Relaxed structures from a DFT study of the etch step (*Si)GeCl3 + Cl(g) → *Si• + GeCl4(g) (Cl• breaking the last Ge-Si back bond, from the Ge side) on Si(111), with one H on each top Si atom

They can include metastable forms and reference structures, such as a clean host or a free molecule. Learned potentials proposed many of the starting structures, and made any amorphous part.

A slab (Cl3GeH17Si54), relaxed in r2SCAN+rVV10 with the first 27 atoms held:
75
Lattice="11.531 0 0 -5.7655 9.9861 0 0 0 25" pbc="T T F"
H 1.922 1.11 6
H 5.765 1.11 6
H 9.609 1.11 6
H 0 4.438 6
H 3.844 4.438 6
H 7.687 4.438 6
H -1.922 7.767 6
H 1.922 7.767 6
H 5.766 7.767 6
Si 1.922 1.11 7.496
Si 5.765 1.11 7.496
Si 9.609 1.11 7.496
Si 0 4.438 7.496
Si 3.844 4.438 7.496
Si 7.687 4.438 7.496
Si -1.922 7.767 7.496
Si 1.922 7.767 7.496
Si 5.766 7.767 7.496
Si 0 0 8.28
Si 3.844 0 8.28
Si 7.687 0 8.28
Si -1.922 3.329 8.28
Si 1.922 3.329 8.28
Si 5.766 3.329 8.28
Si -3.844 6.657 8.28
Si 0 6.657 8.28
Si 3.844 6.657 8.28
Si 3.844 0.004 10.624
Si 7.69 0.004 10.63
Si 11.527 0.002 10.629
Si 1.921 3.328 10.635
Si 5.767 3.33 10.634
Si 9.609 3.326 10.629
Si 0.002 6.657 10.624
Si 3.844 6.66 10.635
Si 7.685 6.658 10.625
Si 0 2.22 11.425
Si 3.845 2.222 11.426
Si 7.689 2.22 11.427
Si -1.921 5.548 11.399
Si 1.923 5.548 11.425
Si 5.765 5.548 11.426
Si -3.843 8.878 11.399
Si 0 8.877 11.397
Si 3.844 8.879 11.426
Si -1.921 5.555 13.738
Si -3.838 8.875 13.739
Si -0.004 8.876 13.737
Si 0.001 2.22 13.78
Si 3.845 2.194 13.789
Si 7.69 2.221 13.78
Si 1.898 5.564 13.787
Si 5.79 5.564 13.788
Si 3.843 8.878 13.782
Si 1.914 1.09 14.539
Si 5.778 1.09 14.538
Si 9.611 1.111 14.545
Si -0.022 4.44 14.537
Si 3.844 4.441 14.476
Si 7.712 4.442 14.539
Si -1.92 7.769 14.514
Si 1.908 7.787 14.537
Si 5.779 7.788 14.538
H 1.915 1.03 16.027
H 5.777 1.029 16.027
H 9.612 1.112 16.04
H -0.072 4.474 16.027
H 7.764 4.472 16.028
H -1.917 7.769 16.009
H 1.853 7.81 16.026
H 5.832 7.817 16.027
Ge 3.842 4.439 16.877
Cl 2.132 3.449 17.743
Cl 5.553 3.455 17.744
Cl 3.838 6.413 17.746

A slab (Cl3GeH17Si54), relaxed in r2SCAN+rVV10 with the first 27 atoms held:
75
Lattice="11.531 0 0 -5.7655 9.9861 0 0 0 25" pbc="T T F"
H 1.922 1.11 6
H 5.765 1.11 6
H 9.609 1.11 6
H 0 4.438 6
H 3.844 4.438 6
H 7.687 4.438 6
H -1.922 7.767 6
H 1.922 7.767 6
H 5.766 7.767 6
Si 1.922 1.11 7.496
Si 5.765 1.11 7.496
Si 9.609 1.11 7.496
Si 0 4.438 7.496
Si 3.844 4.438 7.496
Si 7.687 4.438 7.496
Si -1.922 7.767 7.496
Si 1.922 7.767 7.496
Si 5.766 7.767 7.496
Si 0 0 8.28
Si 3.844 0 8.28
Si 7.687 0 8.28
Si -1.922 3.329 8.28
Si 1.922 3.329 8.28
Si 5.766 3.329 8.28
Si -3.844 6.657 8.28
Si 0 6.657 8.28
Si 3.844 6.657 8.28
Si 0 0 10.625
Si 3.844 0.004 10.629
Si 7.686 0.001 10.625
Si -1.922 3.33 10.625
Si 1.924 3.33 10.634
Si 5.765 3.331 10.634
Si 0.002 6.656 10.629
Si 3.843 6.657 10.634
Si 7.685 6.658 10.63
Si -0.001 2.22 11.407
Si 3.845 2.222 11.434
Si 7.689 2.219 11.409
Si -1.921 5.548 11.41
Si 1.924 5.548 11.433
Si 5.764 5.547 11.434
Si -3.843 8.878 11.41
Si 0 8.876 11.408
Si 3.844 8.879 11.408
Si -0.003 2.217 13.752
Si 3.845 2.196 13.799
Si 7.693 2.219 13.753
Si -1.921 5.552 13.756
Si 1.901 5.563 13.797
Si 5.788 5.563 13.8
Si -3.841 8.875 13.755
Si -0.003 8.877 13.753
Si 3.842 8.883 13.755
Si 1.903 1.1 14.536
Si 5.788 1.1 14.537
Si 9.611 1.111 14.525
Si -0.018 4.427 14.536
Si 3.845 4.441 14.498
Si 7.708 4.428 14.538
Si -1.92 7.769 14.529
Si 1.92 7.791 14.535
Si 5.765 7.791 14.537
H 1.862 1.077 16.026
H 5.827 1.076 16.026
H 9.612 1.114 16.02
H -0.056 4.406 16.026
H 7.75 4.403 16.029
H -1.917 7.769 16.024
H 1.915 7.834 16.024
H 5.765 7.836 16.026
Ge 3.843 4.44 16.917
Cl 3.833 2.47 17.796
Cl 2.144 5.435 17.8
Cl 5.554 5.415 17.798

A slab (Cl3GeH17Si54), relaxed in r2SCAN+rVV10 with the first 27 atoms held:
75
Lattice="11.531 0 0 -5.7655 9.9861 0 0 0 25" pbc="T T F"
H 1.922 1.11 6
H 5.765 1.11 6
H 9.609 1.11 6
H 0 4.438 6
H 3.844 4.438 6
H 7.687 4.438 6
H -1.922 7.767 6
H 1.922 7.767 6
H 5.766 7.767 6
Si 1.922 1.11 7.496
Si 5.765 1.11 7.496
Si 9.609 1.11 7.496
Si 0 4.438 7.496
Si 3.844 4.438 7.496
Si 7.687 4.438 7.496
Si -1.922 7.767 7.496
Si 1.922 7.767 7.496
Si 5.766 7.767 7.496
Si 0 0 8.28
Si 3.844 0 8.28
Si 7.687 0 8.28
Si -1.922 3.329 8.28
Si 1.922 3.329 8.28
Si 5.766 3.329 8.28
Si -3.844 6.657 8.28
Si 0 6.657 8.28
Si 3.844 6.657 8.28
Si 3.843 0.002 10.629
Si 7.687 0 10.624
Si -1.922 3.329 10.625
Si 1.924 3.33 10.634
Si 5.764 3.329 10.635
Si 0.003 6.656 10.629
Si 3.844 6.655 10.634
Si 7.685 6.654 10.629
Si -5.765 9.985 10.624
Si -0.001 2.218 11.407
Si 3.844 2.22 11.434
Si 7.689 2.218 11.408
Si -1.92 5.548 11.407
Si 1.924 5.547 11.433
Si 5.765 5.545 11.434
Si -3.843 8.874 11.406
Si -0.001 8.876 11.407
Si 3.844 8.877 11.407
Si -0.003 2.215 13.752
Si 3.844 2.193 13.8
Si 7.693 2.217 13.753
Si -1.92 5.551 13.751
Si 1.901 5.56 13.799
Si 5.788 5.558 13.8
Si -3.841 8.872 13.751
Si -0.005 8.875 13.752
Si 3.842 8.88 13.751
Si 1.902 1.094 14.532
Si 5.788 1.099 14.535
Si 9.61 1.107 14.522
Si -0.018 4.424 14.534
Si 3.844 4.437 14.499
Si 7.712 4.426 14.534
Si -1.922 7.766 14.526
Si 1.92 7.791 14.533
Si 5.764 7.788 14.534
H 1.859 1.06 16.021
H 5.822 1.076 16.026
H 9.61 1.107 16.016
H -0.055 4.404 16.024
H 7.766 4.405 16.023
H -1.922 7.765 16.021
H 1.914 7.845 16.022
H 5.766 7.831 16.024
Ge 3.845 4.437 16.918
Cl 3.765 2.467 17.79
Cl 5.588 5.351 17.795
Cl 2.18 5.489 17.794

A slab (Cl3GeH17Si54), relaxed in r2SCAN+rVV10 with the first 27 atoms held:
75
Lattice="11.531 0 0 -5.7655 9.9861 0 0 0 27.5" pbc="T T F"
H 1.922 1.11 6
H 5.765 1.11 6
H 9.609 1.11 6
H 0 4.438 6
H 3.844 4.438 6
H 7.687 4.438 6
H -1.922 7.767 6
H 1.922 7.767 6
H 5.766 7.767 6
Si 1.922 1.11 7.496
Si 5.765 1.11 7.496
Si 9.609 1.11 7.496
Si 0 4.438 7.496
Si 3.844 4.438 7.496
Si 7.687 4.438 7.496
Si -1.922 7.767 7.496
Si 1.922 7.767 7.496
Si 5.766 7.767 7.496
Si 0 0 8.28
Si 3.844 0 8.28
Si 7.687 0 8.28
Si -1.922 3.329 8.28
Si 1.922 3.329 8.28
Si 5.766 3.329 8.28
Si -3.844 6.657 8.28
Si 0 6.657 8.28
Si 3.844 6.657 8.28
Si 3.844 0.003 10.623
Si 7.691 0.002 10.629
Si 11.528 0.001 10.629
Si -1.92 3.325 10.629
Si 1.922 3.326 10.635
Si 5.767 3.328 10.635
Si 0.003 6.656 10.623
Si 3.845 6.659 10.635
Si 7.686 6.656 10.624
Si 0.001 2.219 11.425
Si 3.845 2.219 11.426
Si 7.689 2.218 11.426
Si -1.92 5.547 11.395
Si 1.924 5.547 11.426
Si 5.767 5.546 11.426
Si -3.842 8.875 11.396
Si 0.001 8.876 11.394
Si 3.845 8.877 11.426
Si -1.92 5.553 13.735
Si -3.837 8.873 13.735
Si -0.003 8.873 13.732
Si 0.002 2.217 13.78
Si 3.846 2.191 13.79
Si 7.69 2.218 13.779
Si 1.9 5.561 13.787
Si 5.792 5.561 13.789
Si 3.845 8.876 13.782
Si 1.914 1.086 14.537
Si 5.779 1.086 14.536
Si 9.612 1.108 14.543
Si -0.022 4.438 14.535
Si 3.845 4.438 14.476
Si 7.714 4.44 14.535
Si -1.919 7.767 14.509
Si 1.909 7.786 14.536
Si 5.782 7.786 14.537
H 1.916 1.021 16.026
H 5.779 1.019 16.024
H 9.612 1.109 16.037
H -0.076 4.474 16.024
H 7.771 4.472 16.025
H -1.917 7.767 16.003
H 1.85 7.812 16.024
H 5.839 7.818 16.026
Ge 3.842 4.437 16.875
Cl 2.135 3.444 17.74
Cl 5.556 3.454 17.738
Cl 3.837 6.411 17.742

A slab (Cl4GeH17Si54, net moment 1 μB), relaxed in r2SCAN+rVV10 with the first 27 atoms held:
76
Lattice="11.531 0 0 -5.7655 9.9861 0 0 0 27.5" pbc="T T F"
H 1.922 1.11 6
H 5.765 1.11 6
H 9.609 1.11 6
H 0 4.438 6
H 3.844 4.438 6
H 7.687 4.438 6
H -1.922 7.767 6
H 1.922 7.767 6
H 5.766 7.767 6
Si 1.922 1.11 7.496
Si 5.765 1.11 7.496
Si 9.609 1.11 7.496
Si 0 4.438 7.496
Si 3.844 4.438 7.496
Si 7.687 4.438 7.496
Si -1.922 7.767 7.496
Si 1.922 7.767 7.496
Si 5.766 7.767 7.496
Si 0 0 8.28
Si 3.844 0 8.28
Si 7.687 0 8.28
Si -1.922 3.329 8.28
Si 1.922 3.329 8.28
Si 5.766 3.329 8.28
Si -3.844 6.657 8.28
Si 0 6.657 8.28
Si 3.844 6.657 8.28
Si 3.844 0.002 10.624
Si 7.69 0.002 10.629
Si 11.528 0.002 10.629
Si 1.92 3.327 10.635
Si 5.767 3.327 10.635
Si 9.609 3.325 10.629
Si 0.002 6.656 10.624
Si 3.844 6.659 10.635
Si 7.685 6.656 10.624
Si 0 2.218 11.427
Si 3.845 2.219 11.425
Si 7.689 2.218 11.427
Si -1.921 5.548 11.395
Si 1.923 5.547 11.424
Si 5.766 5.546 11.424
Si -3.843 8.875 11.397
Si 0 8.875 11.397
Si 3.844 8.877 11.425
Si -1.921 5.554 13.734
Si -3.836 8.873 13.736
Si -0.006 8.873 13.736
Si 0 2.218 13.782
Si 3.845 2.187 13.788
Si 7.69 2.217 13.782
Si 1.894 5.562 13.786
Si 5.794 5.561 13.786
Si 3.845 8.877 13.779
Si 1.912 1.086 14.538
Si 5.779 1.086 14.538
Si 9.611 1.107 14.547
Si -0.025 4.439 14.537
Si 3.844 4.439 14.464
Si 7.715 4.439 14.537
Si -1.921 7.765 14.513
Si 1.91 7.786 14.534
Si 5.78 7.785 14.533
H 1.917 1.02 16.026
H 5.774 1.02 16.027
H 9.611 1.105 16.041
H -0.08 4.477 16.025
H 7.771 4.477 16.025
H -1.92 7.764 16.007
H 1.857 7.81 16.024
H 5.833 7.81 16.023
Ge 3.844 4.403 16.864
Cl 2.128 3.461 17.735
Cl 5.561 3.463 17.734
Cl 3.842 6.431 17.694
Cl 3.843 5.771 20.331
